Relaxed structures: Pm-3m MgAg(100) on I4/mmm TiAl3(112)

5 cells of MgAg(100) on 2 of TiAl3(112), with [02-1] along [1-31]; the film is strained by +3.9% and −2.7% in the plane and −0.5% along its normal. The learned potential PET-MAD placed the film on the substrate, for up to three pairs of terminations. DFT then relaxed up to 6 Å on each side of the interface, with the rest of the substrate held and the rest of the film rigid, and the same atoms of each slab alone.

The strained slab of Pm-3m MgAg(100) alone (20 Ag and 20 Mg atoms), relaxed in r2SCAN+rVV10:
40
Lattice="5.0545 5.3961 0 -5.0545 5.3961 0 0 0 25.6" pbc="T T F"
Ag 1.612 2.148 7.197
Ag -1.421 3.227 7.197
Ag 2.623 5.386 7.197
Ag -0.41 6.465 7.197
Ag 0.601 9.703 7.197
Mg -0.41 1.069 8.746
Mg 0.601 4.306 8.746
Mg -2.432 5.386 8.746
Mg 1.612 7.544 8.746
Mg -1.421 8.623 8.746
Ag 1.612 2.148 10.382
Ag -1.421 3.227 10.382
Ag 2.623 5.386 10.382
Ag -0.41 6.465 10.382
Ag 0.601 9.703 10.382
Mg -0.41 1.069 11.985
Mg 0.601 4.306 11.985
Mg -2.431 5.386 11.985
Mg 1.612 7.544 11.985
Mg -1.42 8.623 11.985
Ag 1.612 2.148 13.62
Ag -1.42 3.227 13.62
Ag 2.623 5.386 13.62
Ag -0.41 6.465 13.62
Ag 0.601 9.702 13.62
Mg -0.41 1.067 15.209
Mg 0.601 4.305 15.209
Mg -2.432 5.384 15.209
Mg 1.612 7.543 15.209
Mg -1.421 8.622 15.209
Ag 1.613 2.148 16.866
Ag -1.42 3.227 16.866
Ag 2.623 5.386 16.866
Ag -0.409 6.465 16.866
Ag 0.602 9.702 16.866
Mg -0.41 1.068 18.404
Mg 0.601 4.306 18.404
Mg -2.432 5.385 18.404
Mg 1.612 7.543 18.404
Mg -1.421 8.623 18.404

The interface (20 Ag, 36 Al, 20 Mg and 12 Ti atoms), relaxed in r2SCAN+rVV10:
88
Lattice="5.0545 5.3961 0 -5.0545 5.3961 0 0 0 38.4" pbc="T T F"
Al -2.335 5.4 6.599
Al 2.72 5.4 6.599
Al 0.319 1.389 6.652
Ti -2.141 2.7 6.706
Al 0.318 4.015 6.654
Al 0.32 6.785 6.652
Ti -2.141 8.097 6.706
Al 0.317 9.411 6.654
Al -3.244 4.047 8.924
Al 1.81 4.047 8.924
Ti -0.726 5.397 8.896
Ti 4.329 5.397 8.896
Al -3.245 6.745 8.924
Al 1.809 6.745 8.924
Al -0.694 2.699 8.959
Al -0.694 8.095 8.959
Ti 0.734 2.698 11.205
Al -1.793 4.047 11.205
Al 3.261 4.047 11.205
Al -4.321 5.396 11.205
Al 0.734 5.396 11.205
Al -1.793 6.745 11.205
Al 3.261 6.745 11.205
Ti 0.734 8.094 11.205
Al -0.353 1.349 13.486
Al 2.174 2.698 13.486
Al -0.353 4.047 13.486
Ti -2.88 5.396 13.486
Ti 2.174 5.396 13.486
Al -0.353 6.745 13.486
Al 2.174 8.094 13.486
Al -0.353 9.443 13.486
Al -1.429 5.401 15.743
Al 1.081 1.344 15.77
Ti -1.421 2.706 15.79
Al 1.084 4.055 15.77
Al 3.639 5.392 15.753
Al 1.103 6.734 15.764
Ti -1.434 8.091 15.78
Al 1.096 9.457 15.757
Al -2.467 4.046 17.987
Al 2.542 4.108 18.026
Ti -0.035 5.433 18.013
Al 2.633 6.704 18.023
Al -2.491 6.751 17.989
Al 0.123 8.097 18.037
Ti 0.02 10.756 18.025
Al 0.086 2.693 18.134
Mg -2.435 5.423 20.491
Mg 1.507 7.601 20.516
Mg -1.376 8.652 20.524
Mg -0.53 1.176 20.607
Mg 0.654 4.234 20.589
Ag -0.431 6.429 22.132
Ag 0.591 9.809 22.129
Ag 1.629 2.144 22.226
Ag -1.503 3.299 22.198
Ag 2.566 5.42 22.261
Mg -0.44 1.121 23.784
Mg 0.56 4.307 23.79
Mg -2.459 5.422 23.784
Mg 1.552 7.596 23.754
Mg -1.418 8.654 23.753
Ag 1.58 2.182 25.388
Ag -1.452 3.261 25.388
Ag 2.591 5.42 25.388
Ag -0.441 6.499 25.388
Ag 0.57 9.737 25.388
Mg -0.441 1.103 27.023
Mg 0.57 4.34 27.023
Mg -2.463 5.42 27.023
Mg 1.58 7.578 27.023
Mg -1.452 8.657 27.023
Ag 1.578 2.184 28.628
Ag -1.454 3.263 28.628
Ag 2.589 5.421 28.628
Ag -0.444 6.501 28.628
Ag 0.567 9.738 28.628
Mg -0.442 1.102 30.284
Mg 0.569 4.339 30.284
Mg -2.464 5.419 30.284
Mg 1.58 7.577 30.284
Mg -1.453 8.656 30.284
Ag 1.579 2.182 31.813
Ag -1.454 3.261 31.813
Ag 2.59 5.419 31.813
Ag -0.443 6.498 31.813
Ag 0.568 9.736 31.813

The strained slab of Pm-3m MgAg(100) alone (20 Ag and 20 Mg atoms), relaxed in r2SCAN+rVV10:
40
Lattice="5.0545 5.3961 0 -5.0545 5.3961 0 0 0 25.6" pbc="T T F"
Mg -0.446 1.103 7.186
Mg 0.561 4.347 7.186
Mg -2.471 5.421 7.189
Mg 1.576 7.578 7.186
Mg -1.46 8.658 7.183
Ag 1.572 2.189 8.711
Ag -1.456 3.261 8.711
Ag 2.586 5.419 8.712
Ag -0.449 6.506 8.711
Ag 0.562 9.733 8.711
Mg -0.447 1.103 10.358
Mg 0.562 4.344 10.359
Mg -2.47 5.422 10.357
Mg 1.575 7.579 10.359
Mg -1.459 8.659 10.36
Ag 1.574 2.184 11.988
Ag -1.459 3.263 11.988
Ag 2.584 5.421 11.988
Ag -0.448 6.501 11.988
Ag 0.563 9.738 11.988
Mg -0.448 1.105 13.623
Mg 0.563 4.342 13.623
Mg -2.47 5.421 13.623
Mg 1.574 7.58 13.623
Mg -1.459 8.659 13.623
Ag 1.571 2.185 15.228
Ag -1.461 3.265 15.228
Ag 2.582 5.423 15.228
Ag -0.45 6.502 15.228
Ag 0.56 9.74 15.228
Mg -0.449 1.103 16.883
Mg 0.562 4.341 16.883
Mg -2.471 5.42 16.883
Mg 1.573 7.579 16.883
Mg -1.46 8.658 16.883
Ag 1.572 2.183 18.413
Ag -1.461 3.263 18.413
Ag 2.583 5.421 18.413
Ag -0.45 6.5 18.413
Ag 0.561 9.738 18.413
